Relaxed structures from a DFT study of SrTiO3 (Pm-3m); cubic perovskite structure, in shear on (110) along [001]

They can include metastable forms, forms that only their symmetry keeps from distorting, and reference structures, such as a clean host or a free molecule. Many lattices were held, and may come from another functional.

The crystal (SrTiO3), relaxed in r2SCAN with its shear strain held at 1.4% and its other strains free:
{"group": "C2/m", "cell": {"a": 5.525, "b": 5.525, "c": 3.906, "beta": 90.8}, "sites": [["O", "2b", 0, 0.5, 0], ["O", "4f", 0.25, 0.25, 0.5], ["Sr", "2a", 0, 0, 0], ["Ti", "2d", 0, 0.5, 0.5]]}

The crystal (SrTiO3), relaxed in r2SCAN with its shear strain held at 3.5% and its other strains free:
{"group": "C2/m", "cell": {"a": 5.531, "b": 5.524, "c": 3.906, "beta": 92.0}, "sites": [["O", "2b", 0, 0.5, 0], ["O", "4f", 0.25, 0.25, 0.5], ["Sr", "2a", 0, 0, 0], ["Ti", "2d", 0, 0.5, 0.5]]}

The crystal (SrTiO3), relaxed in r2SCAN with its shear strain held at 7% and its other strains free:
{"group": "C2/m", "cell": {"a": 5.549, "b": 5.524, "c": 3.903, "beta": 94.0}, "sites": [["O", "2b", 0, 0.5, 0], ["O", "4f", 0.25, 0.25, 0.5], ["Sr", "2a", 0, 0, 0], ["Ti", "2d", 0, 0.5, 0.5]]}

The crystal (SrTiO3), relaxed in r2SCAN with its shear strain held at 10.5% and its other strains free:
{"group": "C2/m", "cell": {"a": 5.579, "b": 5.525, "c": 3.898, "beta": 95.97}, "sites": [["O", "2b", 0, 0.5, 0], ["O", "4f", 0.25, 0.25, 0.5], ["Sr", "2a", 0, 0, 0], ["Ti", "2d", 0, 0.5, 0.5]]}

The crystal (SrTiO3), relaxed in r2SCAN with its shear strain held at 14% and its other strains free:
{"group": "C2/m", "cell": {"a": 5.622, "b": 5.525, "c": 3.891, "beta": 97.91}, "sites": [["O", "2b", 0, 0.5, 0], ["O", "4f", 0.25, 0.25, 0.5], ["Sr", "2a", 0, 0, 0], ["Ti", "2d", 0, 0.5, 0.5]]}

The crystal (SrTiO3), relaxed in r2SCAN with its shear strain held at 17.5% and its other strains free:
{"group": "C2/m", "cell": {"a": 5.677, "b": 5.53, "c": 3.881, "beta": 99.8}, "sites": [["O", "2b", 0, 0.5, 0], ["O", "4f", 0.25, 0.25, 0.5], ["Sr", "2a", 0, 0, 0], ["Ti", "2d", 0, 0.5, 0.5]]}

The crystal (SrTiO3), relaxed in r2SCAN with its shear strain held at 21% and its other strains free:
{"group": "C2/m", "cell": {"a": 5.748, "b": 5.535, "c": 3.867, "beta": 101.64}, "sites": [["O", "2b", 0, 0.5, 0], ["O", "4f", 0.25, 0.25, 0.5], ["Sr", "2a", 0, 0, 0], ["Ti", "2d", 0, 0.5, 0.5]]}

The crystal (SrTiO3), relaxed in r2SCAN with its shear strain held at 24.5% and its other strains free:
{"group": "C2/m", "cell": {"a": 5.833, "b": 5.55, "c": 3.848, "beta": 103.42}, "sites": [["O", "2b", 0, 0.5, 0], ["O", "4f", 0.25, 0.25, 0.5], ["Sr", "2a", 0, 0, 0], ["Ti", "2d", 0, 0.5, 0.5]]}

The crystal (SrTiO3), relaxed in r2SCAN with its shear strain held at 28% and its other strains free:
{"group": "C2/m", "cell": {"a": 5.934, "b": 5.566, "c": 3.825, "beta": 105.11}, "sites": [["O", "2b", 0, 0.5, 0], ["O", "4f", 0.25, 0.25, 0.5], ["Sr", "2a", 0, 0, 0], ["Ti", "2d", 0, 0.5, 0.5]]}

The crystal (SrTiO3), relaxed in r2SCAN with its shear strain held at 31.5% and its other strains free:
{"group": "C2/m", "cell": {"a": 6.047, "b": 5.598, "c": 3.799, "beta": 106.72}, "sites": [["O", "2b", 0, 0.5, 0], ["O", "4f", 0.25, 0.25, 0.5], ["Sr", "2a", 0, 0, 0], ["Ti", "2d", 0, 0.5, 0.5]]}

The crystal (SrTiO3), relaxed in r2SCAN with its shear strain held at 35% and its other strains free:
{"group": "C2/m", "cell": {"a": 6.178, "b": 5.632, "c": 3.768, "beta": 108.24}, "sites": [["O", "2b", 0, 0.5, 0], ["O", "4f", 0.25, 0.25, 0.5], ["Sr", "2a", 0, 0, 0], ["Ti", "2d", 0, 0.5, 0.5]]}

The crystal (SrTiO3), relaxed in r2SCAN with its shear strain held at 38.5% and its other strains free:
{"group": "C2/m", "cell": {"a": 6.315, "b": 5.683, "c": 3.74, "beta": 109.68}, "sites": [["O", "2b", 0, 0.5, 0], ["O", "4f", 0.25, 0.25, 0.5], ["Sr", "2a", 0, 0, 0], ["Ti", "2d", 0, 0.5, 0.5]]}

The crystal (SrTiO3), relaxed in r2SCAN with its shear strain held at 45.5% and its other strains free:
{"group": "C2/m", "cell": {"a": 6.611, "b": 5.798, "c": 3.683, "beta": 112.35}, "sites": [["O", "2b", 0, 0.5, 0], ["O", "4f", 0.25, 0.25, 0.5], ["Sr", "2a", 0, 0, 0], ["Ti", "2d", 0, 0.5, 0.5]]}

The crystal (SrTiO3), relaxed in r2SCAN with its shear strain held at 49% and its other strains free:
{"group": "C2/m", "cell": {"a": 6.764, "b": 5.864, "c": 3.656, "beta": 113.59}, "sites": [["O", "2b", 0, 0.5, 0], ["O", "4f", 0.25, 0.25, 0.5], ["Sr", "2a", 0, 0, 0], ["Ti", "2d", 0, 0.5, 0.5]]}

The crystal (SrTiO3), relaxed in r2SCAN with its shear strain held at 52.5% and its other strains free:
{"group": "C2/m", "cell": {"a": 6.916, "b": 5.933, "c": 3.635, "beta": 114.8}, "sites": [["O", "2b", 0, 0.5, 0], ["O", "4f", 0.25, 0.25, 0.5], ["Sr", "2a", 0, 0, 0], ["Ti", "2d", 0, 0.5, 0.5]]}

The crystal (SrTiO3), relaxed in r2SCAN with its shear strain held at 42% and its other strains free:
{"group": "C2/m", "cell": {"a": 6.46, "b": 5.734, "c": 3.71, "beta": 111.05}, "sites": [["O", "2b", 0, 0.5, 0], ["O", "4f", 0.25, 0.25, 0.5], ["Sr", "2a", 0, 0, 0], ["Ti", "2d", 0, 0.5, 0.5]]}

The crystal (SrTiO3), relaxed in PBEsol with its shear strain held at 1.4% and its other strains free:
{"group": "C2/m", "cell": {"a": 5.505, "b": 5.504, "c": 3.892, "beta": 90.8}, "sites": [["O", "2b", 0, 0.5, 0], ["O", "4f", 0.25, 0.25, 0.5], ["Sr", "2a", 0, 0, 0], ["Ti", "2d", 0, 0.5, 0.5]]}

The crystal (SrTiO3), relaxed in PBEsol with its shear strain held at 3.5% and its other strains free:
{"group": "C2/m", "cell": {"a": 5.51, "b": 5.503, "c": 3.891, "beta": 92.0}, "sites": [["O", "2b", 0, 0.5, 0], ["O", "4f", 0.25, 0.25, 0.5], ["Sr", "2a", 0, 0, 0], ["Ti", "2d", 0, 0.5, 0.5]]}

The crystal (SrTiO3), relaxed in PBEsol with its shear strain held at 7% and its other strains free:
{"group": "C2/m", "cell": {"a": 5.528, "b": 5.503, "c": 3.889, "beta": 94.0}, "sites": [["O", "2b", 0, 0.5, 0], ["O", "4f", 0.25, 0.25, 0.5], ["Sr", "2a", 0, 0, 0], ["Ti", "2d", 0, 0.5, 0.5]]}

The crystal (SrTiO3), relaxed in PBEsol with its shear strain held at 10.5% and its other strains free:
{"group": "C2/m", "cell": {"a": 5.557, "b": 5.502, "c": 3.885, "beta": 95.97}, "sites": [["O", "2b", 0, 0.5, 0], ["O", "4f", 0.25, 0.25, 0.5], ["Sr", "2a", 0, 0, 0], ["Ti", "2d", 0, 0.5, 0.5]]}

The crystal (SrTiO3), relaxed in PBEsol with its shear strain held at 14% and its other strains free:
{"group": "C2/m", "cell": {"a": 5.599, "b": 5.502, "c": 3.879, "beta": 97.91}, "sites": [["O", "2b", 0, 0.5, 0], ["O", "4f", 0.25, 0.25, 0.5], ["Sr", "2a", 0, 0, 0], ["Ti", "2d", 0, 0.5, 0.5]]}

The crystal (SrTiO3), relaxed in PBEsol with its shear strain held at 17.5% and its other strains free:
{"group": "C2/m", "cell": {"a": 5.654, "b": 5.503, "c": 3.87, "beta": 99.81}, "sites": [["O", "2b", 0, 0.5, 0], ["O", "4f", 0.25, 0.25, 0.5], ["Sr", "2a", 0, 0, 0], ["Ti", "2d", 0, 0.5, 0.5]]}

The crystal (SrTiO3), relaxed in PBEsol with its shear strain held at 21% and its other strains free:
{"group": "C2/m", "cell": {"a": 5.723, "b": 5.508, "c": 3.858, "beta": 101.65}, "sites": [["O", "2b", 0, 0.5, 0], ["O", "4f", 0.25, 0.25, 0.5], ["Sr", "2a", 0, 0, 0], ["Ti", "2d", 0, 0.5, 0.5]]}

The crystal (SrTiO3), relaxed in PBEsol with its shear strain held at 24.5% and its other strains free:
{"group": "C2/m", "cell": {"a": 5.806, "b": 5.517, "c": 3.842, "beta": 103.43}, "sites": [["O", "2b", 0, 0.5, 0], ["O", "4f", 0.25, 0.25, 0.5], ["Sr", "2a", 0, 0, 0], ["Ti", "2d", 0, 0.5, 0.5]]}

The crystal (SrTiO3), relaxed in PBEsol with its shear strain held at 28% and its other strains free:
{"group": "C2/m", "cell": {"a": 5.903, "b": 5.533, "c": 3.822, "beta": 105.13}, "sites": [["O", "2b", 0, 0.5, 0], ["O", "4f", 0.25, 0.25, 0.5], ["Sr", "2a", 0, 0, 0], ["Ti", "2d", 0, 0.5, 0.5]]}

The crystal (SrTiO3), relaxed in PBEsol with its shear strain held at 31.5% and its other strains free:
{"group": "C2/m", "cell": {"a": 6.015, "b": 5.556, "c": 3.797, "beta": 106.75}, "sites": [["O", "2b", 0, 0.5, 0], ["O", "4f", 0.25, 0.25, 0.5], ["Sr", "2a", 0, 0, 0], ["Ti", "2d", 0, 0.5, 0.5]]}

The crystal (SrTiO3), relaxed in PBEsol with its shear strain held at 35% and its other strains free:
{"group": "C2/m", "cell": {"a": 6.14, "b": 5.591, "c": 3.771, "beta": 108.29}, "sites": [["O", "2b", 0, 0.5, 0], ["O", "4f", 0.25, 0.25, 0.5], ["Sr", "2a", 0, 0, 0], ["Ti", "2d", 0, 0.5, 0.5]]}

The crystal (SrTiO3), relaxed in PBEsol with its shear strain held at 38.5% and its other strains free:
{"group": "C2/m", "cell": {"a": 6.275, "b": 5.632, "c": 3.742, "beta": 109.74}, "sites": [["O", "2b", 0, 0.5, 0], ["O", "4f", 0.25, 0.25, 0.5], ["Sr", "2a", 0, 0, 0], ["Ti", "2d", 0, 0.5, 0.5]]}

The crystal (SrTiO3), relaxed in PBEsol with its shear strain held at 42% and its other strains free:
{"group": "C2/m", "cell": {"a": 6.416, "b": 5.683, "c": 3.717, "beta": 111.12}, "sites": [["O", "2b", 0, 0.5, 0], ["O", "4f", 0.25, 0.25, 0.5], ["Sr", "2a", 0, 0, 0], ["Ti", "2d", 0, 0.5, 0.5]]}

The crystal (SrTiO3), relaxed in PBEsol with its shear strain held at 49% and its other strains free:
{"group": "C2/m", "cell": {"a": 6.715, "b": 5.805, "c": 3.665, "beta": 113.68}, "sites": [["O", "2b", 0, 0.5, 0], ["O", "4f", 0.25, 0.25, 0.5], ["Sr", "2a", 0, 0, 0], ["Ti", "2d", 0, 0.5, 0.5]]}

The crystal (SrTiO3), relaxed in PBEsol with its shear strain held at 52.5% and its other strains free:
{"group": "C2/m", "cell": {"a": 6.866, "b": 5.872, "c": 3.644, "beta": 114.89}, "sites": [["O", "2b", 0, 0.5, 0], ["O", "4f", 0.25, 0.25, 0.5], ["Sr", "2a", 0, 0, 0], ["Ti", "2d", 0, 0.5, 0.5]]}

The crystal (SrTiO3), relaxed in PBEsol with its shear strain held at 45.5% and its other strains free:
{"group": "C2/m", "cell": {"a": 6.563, "b": 5.74, "c": 3.689, "beta": 112.43}, "sites": [["O", "2b", 0, 0.5, 0], ["O", "4f", 0.25, 0.25, 0.5], ["Sr", "2a", 0, 0, 0], ["Ti", "2d", 0, 0.5, 0.5]]}

The crystal (SrTiO3), relaxed in RPBE with its shear strain held at 1.4% and its other strains free:
{"group": "C2/m", "cell": {"a": 5.618, "b": 5.617, "c": 3.972, "beta": 90.8}, "sites": [["O", "2b", 0, 0.5, 0], ["O", "4f", 0.25, 0.25, 0.5], ["Sr", "2a", 0, 0, 0], ["Ti", "2d", 0, 0.5, 0.5]]}

The crystal (SrTiO3), relaxed in RPBE with its shear strain held at 3.5% and its other strains free:
{"group": "C2/m", "cell": {"a": 5.623, "b": 5.616, "c": 3.971, "beta": 92.0}, "sites": [["O", "2b", 0, 0.5, 0], ["O", "4f", 0.25, 0.25, 0.5], ["Sr", "2a", 0, 0, 0], ["Ti", "2d", 0, 0.5, 0.5]]}

The crystal (SrTiO3), relaxed in RPBE with its shear strain held at 7% and its other strains free:
{"group": "C2/m", "cell": {"a": 5.642, "b": 5.617, "c": 3.967, "beta": 94.0}, "sites": [["O", "2b", 0, 0.5, 0], ["O", "4f", 0.25, 0.25, 0.5], ["Sr", "2a", 0, 0, 0], ["Ti", "2d", 0, 0.5, 0.5]]}

The crystal (SrTiO3), relaxed in RPBE with its shear strain held at 10.5% and its other strains free:
{"group": "C2/m", "cell": {"a": 5.674, "b": 5.619, "c": 3.961, "beta": 95.97}, "sites": [["O", "2b", 0, 0.5, 0], ["O", "4f", 0.25, 0.25, 0.5], ["Sr", "2a", 0, 0, 0], ["Ti", "2d", 0, 0.5, 0.5]]}

The crystal (SrTiO3), relaxed in RPBE with its shear strain held at 14% and its other strains free:
{"group": "C2/m", "cell": {"a": 5.72, "b": 5.622, "c": 3.952, "beta": 97.9}, "sites": [["O", "2b", 0, 0.5, 0], ["O", "4f", 0.25, 0.25, 0.5], ["Sr", "2a", 0, 0, 0], ["Ti", "2d", 0, 0.5, 0.5]]}

The crystal (SrTiO3), relaxed in RPBE with its shear strain held at 17.5% and its other strains free:
{"group": "C2/m", "cell": {"a": 5.779, "b": 5.628, "c": 3.939, "beta": 99.79}, "sites": [["O", "2b", 0, 0.5, 0], ["O", "4f", 0.25, 0.25, 0.5], ["Sr", "2a", 0, 0, 0], ["Ti", "2d", 0, 0.5, 0.5]]}

The crystal (SrTiO3), relaxed in RPBE with its shear strain held at 21% and its other strains free:
{"group": "C2/m", "cell": {"a": 5.854, "b": 5.638, "c": 3.921, "beta": 101.62}, "sites": [["O", "2b", 0, 0.5, 0], ["O", "4f", 0.25, 0.25, 0.5], ["Sr", "2a", 0, 0, 0], ["Ti", "2d", 0, 0.5, 0.5]]}

The crystal (SrTiO3), relaxed in RPBE with its shear strain held at 24.5% and its other strains free:
{"group": "C2/m", "cell": {"a": 5.944, "b": 5.655, "c": 3.899, "beta": 103.39}, "sites": [["O", "2b", 0, 0.5, 0], ["O", "4f", 0.25, 0.25, 0.5], ["Sr", "2a", 0, 0, 0], ["Ti", "2d", 0, 0.5, 0.5]]}

The crystal (SrTiO3), relaxed in RPBE with its shear strain held at 28% and its other strains free:
{"group": "C2/m", "cell": {"a": 6.049, "b": 5.681, "c": 3.873, "beta": 105.07}, "sites": [["O", "2b", 0, 0.5, 0], ["O", "4f", 0.25, 0.25, 0.5], ["Sr", "2a", 0, 0, 0], ["Ti", "2d", 0, 0.5, 0.5]]}

The crystal (SrTiO3), relaxed in RPBE with its shear strain held at 31.5% and its other strains free:
{"group": "C2/m", "cell": {"a": 6.169, "b": 5.716, "c": 3.843, "beta": 106.67}, "sites": [["O", "2b", 0, 0.5, 0], ["O", "4f", 0.25, 0.25, 0.5], ["Sr", "2a", 0, 0, 0], ["Ti", "2d", 0, 0.5, 0.5]]}

The crystal (SrTiO3), relaxed in RPBE with its shear strain held at 35% and its other strains free:
{"group": "C2/m", "cell": {"a": 6.302, "b": 5.761, "c": 3.812, "beta": 108.18}, "sites": [["O", "2b", 0, 0.5, 0], ["O", "4f", 0.25, 0.25, 0.5], ["Sr", "2a", 0, 0, 0], ["Ti", "2d", 0, 0.5, 0.5]]}

The crystal (SrTiO3), relaxed in RPBE with its shear strain held at 38.5% and its other strains free:
{"group": "C2/m", "cell": {"a": 6.444, "b": 5.814, "c": 3.782, "beta": 109.61}, "sites": [["O", "2b", 0, 0.5, 0], ["O", "4f", 0.25, 0.25, 0.5], ["Sr", "2a", 0, 0, 0], ["Ti", "2d", 0, 0.5, 0.5]]}

The crystal (SrTiO3), relaxed in RPBE with its shear strain held at 45.5% and its other strains free:
{"group": "C2/m", "cell": {"a": 6.741, "b": 5.94, "c": 3.727, "beta": 112.28}, "sites": [["O", "2b", 0, 0.5, 0], ["O", "4f", 0.25, 0.25, 0.5], ["Sr", "2a", 0, 0, 0], ["Ti", "2d", 0, 0.5, 0.5]]}

The crystal (SrTiO3), relaxed in RPBE with its shear strain held at 49% and its other strains free:
{"group": "C2/m", "cell": {"a": 6.894, "b": 6.01, "c": 3.703, "beta": 113.53}, "sites": [["O", "2b", 0, 0.5, 0], ["O", "4f", 0.25, 0.25, 0.5], ["Sr", "2a", 0, 0, 0], ["Ti", "2d", 0, 0.5, 0.5]]}

The crystal (SrTiO3), relaxed in RPBE with its shear strain held at 42% and its other strains free:
{"group": "C2/m", "cell": {"a": 6.587, "b": 5.872, "c": 3.754, "beta": 110.98}, "sites": [["O", "2b", 0, 0.5, 0], ["O", "4f", 0.25, 0.25, 0.5], ["Sr", "2a", 0, 0, 0], ["Ti", "2d", 0, 0.5, 0.5]]}
